Relaxed structures: monolayer α-In2Se3 (tetrahedral In down) on AuAl2(111)

The learned potential PET-MAD placed the sheet on the contact. DFT then relaxed the sheet and the contact's outer planes.

The sheet on a slab of the contact (Al72Au36In26Se39), relaxed in r2SCAN+rVV10:
173
Lattice="-4.0278 13.9528 0 -10.0696 -10.4646 0 0 0 32.0081" pbc="T T F"
Al -6.713 -6.976 7.108
Al -9.734 -4.07 7.108
Al -5.706 -2.907 7.108
Al -1.678 -1.744 7.108
Al -8.727 0 7.108
Al -4.699 1.163 7.108
Al -0.671 2.326 7.108
Al -11.748 2.907 7.108
Al -7.72 4.07 7.108
Al -3.692 5.232 7.108
Al -6.713 8.139 7.108
Al -2.685 9.302 7.108
Au -9.063 -6.395 7.818
Au -5.035 -5.232 7.818
Au -8.056 -2.325 7.818
Au -4.028 -1.163 7.818
Au 0 0 7.818
Au -11.076 0.581 7.818
Au -7.049 1.744 7.818
Au -3.021 2.907 7.818
Au -10.07 4.651 7.818
Au -6.042 5.814 7.818
Au -2.014 6.976 7.818
Au -5.035 9.883 7.818
Al -8.391 -8.72 8.659
Al -7.384 -4.651 8.659
Al -3.357 -3.488 8.659
Al -10.405 -1.744 8.659
Al -6.377 -0.581 8.659
Al -2.35 0.581 8.659
Al -9.398 2.325 8.659
Al -5.37 3.488 8.659
Al -1.343 4.651 8.659
Al -8.391 6.395 8.659
Al -4.364 7.558 8.659
Al -3.357 11.627 8.659
Al -9.063 -6.395 10.406
Al -5.035 -5.232 10.406
Al -8.056 -2.325 10.406
Al -4.028 -1.163 10.406
Al 0 0 10.406
Al -11.076 0.581 10.406
Al -7.049 1.744 10.406
Al -3.021 2.907 10.406
Al -10.07 4.651 10.406
Al -6.042 5.814 10.406
Al -2.014 6.976 10.406
Al -5.035 9.883 10.406
Au -8.391 -8.72 11.302
Au -7.384 -4.651 11.302
Au -3.357 -3.488 11.302
Au -10.405 -1.744 11.302
Au -6.377 -0.581 11.302
Au -2.35 0.581 11.302
Au -9.398 2.325 11.302
Au -5.37 3.488 11.302
Au -1.343 4.651 11.302
Au -8.391 6.395 11.302
Au -4.364 7.558 11.302
Au -3.357 11.627 11.302
Al -6.713 -6.976 12.119
Al -9.734 -4.07 12.119
Al -5.706 -2.907 12.119
Al -1.678 -1.744 12.119
Al -8.727 0 12.119
Al -4.699 1.163 12.119
Al -0.671 2.326 12.119
Al -11.748 2.907 12.119
Al -7.72 4.07 12.119
Al -3.692 5.232 12.119
Al -6.713 8.139 12.119
Al -2.685 9.302 12.119
Al -8.409 -8.708 13.924
Al -11.387 -5.825 13.942
Al -7.36 -4.656 13.896
Al -3.378 -3.506 13.899
Al -10.389 -1.766 13.936
Al -6.367 -0.564 13.931
Al -2.372 0.573 13.943
Al -9.399 2.371 13.929
Al -5.375 3.515 13.941
Al -8.405 6.414 13.893
Al -4.375 7.536 13.926
Al -3.401 11.615 13.935
Au -6.726 -6.97 14.711
Au -9.685 -4.095 14.722
Au -5.698 -2.891 14.714
Au -1.733 -1.764 14.722
Au -8.714 0.046 14.718
Au -4.712 1.197 14.715
Au -0.689 2.302 14.717
Au -11.801 2.915 14.717
Au -7.722 4.122 14.722
Au -3.659 5.224 14.714
Au -6.726 8.12 14.71
Au -2.687 9.261 14.725
Al -11.089 0.587 15.344
Al -5.046 -5.229 15.422
Al -8.049 -2.327 15.41
Al -10.071 4.668 15.415
Al -5.078 9.879 15.426
Al -9.059 -6.441 15.492
Al -12.046 -3.526 15.491
Al -4.071 -1.135 15.494
Al -0.057 -0.018 15.497
Al -7.035 1.804 15.491
Al -3.017 2.905 15.497
Al -6.006 5.837 15.484
Se -6.865 9.876 17.945
Se -8.92 -7.417 18.024
Se -6.914 -4.132 17.976
Se -11.165 -4.033 18.004
Se -4.794 -0.732 18.04
Se -0.738 -0.474 18.046
Se -6.916 2.696 18.02
Se -5.103 6.333 18.017
Se -8.956 6.366 17.969
Se -8.934 -0.742 18.098
Se -10.847 2.917 18.098
Se -2.928 2.888 18.087
Se -2.925 9.948 18.116
In -8.973 -5.09 19.343
In -6.884 -1.889 19.338
In -2.741 -1.838 19.329
In -4.903 1.591 19.322
In -0.804 1.838 19.331
In -7.078 5.12 19.334
In -10.923 5.284 19.341
In -3.059 5.261 19.325
In -8.896 8.693 19.322
In -4.954 8.705 19.327
In -11.026 -1.753 19.364
In -8.936 1.596 19.363
In -12.867 1.795 19.376
Se -2.87 -1.753 21.845
Se -4.898 1.697 21.829
Se -0.879 1.736 21.838
Se -2.919 5.192 21.832
Se -4.935 8.691 21.845
Se -8.958 -5.273 21.872
Se -10.964 -1.789 21.873
Se -6.901 -1.798 21.851
Se -12.956 1.743 21.884
Se -8.917 1.696 21.876
Se -10.945 5.226 21.862
Se -6.922 5.178 21.853
Se -8.943 8.687 21.865
In -10.941 -6.433 23.546
In -8.947 -2.978 23.549
In -4.923 -2.957 23.54
In -6.924 0.539 23.538
In -2.901 0.549 23.527
In -4.908 4.053 23.529
In -6.938 7.548 23.539
In -2.909 7.533 23.529
In -4.927 11.036 23.545
In -6.912 -6.434 23.564
In -10.943 0.55 23.565
In -12.947 4.041 23.551
In -8.909 4.048 23.551
Se -4.907 -0.623 24.841
Se -2.901 2.876 24.834
Se -4.923 6.376 24.844
Se -2.911 9.861 24.848
Se -8.933 -7.593 24.869
Se -10.983 -4.109 24.859
Se -6.929 -4.11 24.877
Se -8.932 -0.643 24.852
Se -0.881 -0.588 24.855
Se -10.924 2.884 24.863
Se -6.9 2.862 24.853
Se -8.923 6.364 24.876
Se -6.928 9.867 24.864

The sheet on a slab of the contact (Al96Au48In26Se39), relaxed in r2SCAN+rVV10:
209
Lattice="-4.0278 13.9528 0 -10.0696 -10.4646 0 0 0 35.5555" pbc="T T F"
Al -8.391 -8.72 6.978
Al -7.384 -4.651 6.978
Al -3.357 -3.488 6.978
Al -10.405 -1.744 6.978
Al -6.377 -0.581 6.978
Al -2.35 0.581 6.978
Al -9.398 2.325 6.978
Al -5.37 3.488 6.978
Al -1.343 4.651 6.978
Al -8.391 6.395 6.978
Al -4.364 7.558 6.978
Al -3.357 11.627 6.978
Au -6.713 -6.976 7.73
Au -9.734 -4.07 7.73
Au -5.706 -2.907 7.73
Au -1.678 -1.744 7.73
Au -8.727 0 7.73
Au -4.699 1.163 7.73
Au -0.671 2.326 7.73
Au -11.748 2.907 7.73
Au -7.72 4.07 7.73
Au -3.692 5.232 7.73
Au -6.713 8.139 7.73
Au -2.685 9.302 7.73
Al -9.063 -6.395 8.625
Al -5.035 -5.232 8.625
Al -8.056 -2.325 8.625
Al -4.028 -1.163 8.625
Al 0 0 8.625
Al -11.076 0.581 8.625
Al -7.049 1.744 8.625
Al -3.021 2.907 8.625
Al -10.07 4.651 8.625
Al -6.042 5.814 8.625
Al -2.014 6.976 8.625
Al -5.035 9.883 8.625
Al -6.713 -6.976 10.325
Al -9.734 -4.07 10.325
Al -5.706 -2.907 10.325
Al -1.678 -1.744 10.325
Al -8.727 0 10.325
Al -4.699 1.163 10.325
Al -0.671 2.326 10.325
Al -11.748 2.907 10.325
Al -7.72 4.07 10.325
Al -3.692 5.232 10.325
Al -6.713 8.139 10.325
Al -2.685 9.302 10.325
Au -9.063 -6.395 11.253
Au -5.035 -5.232 11.253
Au -8.056 -2.325 11.253
Au -4.028 -1.163 11.253
Au 0 0 11.253
Au -11.076 0.581 11.253
Au -7.049 1.744 11.253
Au -3.021 2.907 11.253
Au -10.07 4.651 11.253
Au -6.042 5.814 11.253
Au -2.014 6.976 11.253
Au -5.035 9.883 11.253
Al -8.391 -8.72 12.103
Al -7.384 -4.651 12.103
Al -3.357 -3.488 12.103
Al -10.405 -1.744 12.103
Al -6.377 -0.581 12.103
Al -2.35 0.581 12.103
Al -9.398 2.325 12.103
Al -5.37 3.488 12.103
Al -1.343 4.651 12.103
Al -8.391 6.395 12.103
Al -4.364 7.558 12.103
Al -3.357 11.627 12.103
Al -9.063 -6.395 13.847
Al -5.035 -5.232 13.847
Al -8.056 -2.325 13.847
Al -4.028 -1.163 13.847
Al 0 0 13.847
Al -11.076 0.581 13.847
Al -7.049 1.744 13.847
Al -3.021 2.907 13.847
Al -10.07 4.651 13.847
Al -6.042 5.814 13.847
Al -2.014 6.976 13.847
Al -5.035 9.883 13.847
Au -8.391 -8.72 14.717
Au -7.384 -4.651 14.717
Au -3.357 -3.488 14.717
Au -10.405 -1.744 14.717
Au -6.377 -0.581 14.717
Au -2.35 0.581 14.717
Au -9.398 2.325 14.717
Au -5.37 3.488 14.717
Au -1.343 4.651 14.717
Au -8.391 6.395 14.717
Au -4.364 7.558 14.717
Au -3.357 11.627 14.717
Al -6.713 -6.976 15.589
Al -9.734 -4.07 15.589
Al -5.706 -2.907 15.589
Al -1.678 -1.744 15.589
Al -8.727 0 15.589
Al -4.699 1.163 15.589
Al -0.671 2.326 15.589
Al -11.748 2.907 15.589
Al -7.72 4.07 15.589
Al -3.692 5.232 15.589
Al -6.713 8.139 15.589
Al -2.685 9.302 15.589
Al -8.37 -8.7 17.347
Al -10.413 -1.732 17.317
Al -6.375 -0.612 17.341
Al -13.404 1.159 17.321
Al -9.408 2.311 17.322
Al -4.387 7.566 17.342
Al -11.412 -5.78 17.352
Al -7.381 -4.632 17.356
Al -2.326 0.562 17.356
Al -5.404 3.475 17.355
Al -8.41 6.388 17.36
Al -7.364 10.446 17.358
Au -10.718 -8.1 18.183
Au -6.717 -6.942 18.194
Au -9.731 -4.026 18.19
Au -5.671 -2.924 18.192
Au -8.727 -0.022 18.176
Au -4.689 1.118 18.184
Au -11.732 2.921 18.177
Au -7.765 4.052 18.193
Au -3.742 5.237 18.183
Au -6.733 8.114 18.194
Au -2.697 9.306 18.177
Au -5.663 12.179 18.189
Al -3.026 2.908 18.845
Al -11.078 0.581 18.893
Al -7.068 1.733 18.891
Al -14.084 3.487 18.884
Al -2.019 6.986 18.888
Al -9.046 -6.343 18.989
Al -8.016 -2.307 18.973
Al -3.989 -1.201 18.978
Al -10.107 4.677 18.991
Al -6.092 5.795 18.999
Al -9.056 8.717 19.029
Al -5.032 9.833 18.983
Se -8.95 -5.377 21.634
Se -10.962 -1.751 21.62
Se -7.062 -1.752 21.621
Se -3.053 -1.69 21.647
Se -12.993 1.71 21.63
Se -8.945 1.747 21.622
Se -10.902 5.126 21.628
Se -4.895 8.815 21.619
Se -2.828 5.239 21.743
Se -6.825 5.308 21.65
Se -8.973 8.72 21.677
Se -0.918 1.652 21.757
Se -4.962 1.805 21.765
In -6.94 -6.504 22.912
In -9.03 -2.97 22.926
In -5.04 -2.866 22.922
In -10.963 0.568 22.934
In -8.865 4.027 22.921
In -6.873 7.624 22.912
In -2.876 7.607 22.947
In -4.962 11.124 22.927
In -10.95 -6.478 23
In -7 0.582 22.957
In -2.982 0.589 23.009
In -12.959 3.979 22.951
In -4.861 4.121 23.005
Se -6.885 -6.394 25.421
Se -8.907 -2.913 25.442
Se -4.902 -2.89 25.431
Se -8.878 4.102 25.436
Se -6.885 7.592 25.424
Se -4.906 11.072 25.446
Se -10.908 -6.397 25.509
Se -10.92 0.598 25.455
Se -6.906 0.603 25.471
Se -2.888 0.597 25.517
Se -12.925 4.073 25.462
Se -4.864 4.11 25.515
Se -2.859 7.587 25.464
In -6.881 -4.038 27.114
In -12.918 -0.571 27.134
In -8.897 -0.544 27.136
In -10.927 2.924 27.128
In -8.905 6.419 27.104
In -6.882 9.898 27.116
In -8.899 -7.539 27.153
In -10.889 -4.046 27.158
In -4.876 -0.554 27.169
In -0.856 -0.58 27.163
In -6.894 2.947 27.163
In -2.854 2.929 27.219
In -4.861 6.416 27.161
Se -10.905 5.249 28.439
Se -8.902 8.74 28.421
Se -4.873 8.747 28.448
Se -8.871 -5.213 28.458
Se -10.899 -1.718 28.457
Se -6.897 -1.725 28.452
Se -2.875 -1.748 28.467
Se -12.931 1.749 28.456
Se -0.83 1.742 28.486
Se -8.915 1.78 28.456
Se -4.895 1.772 28.492
Se -6.9 5.281 28.458
Se -2.838 5.274 28.488
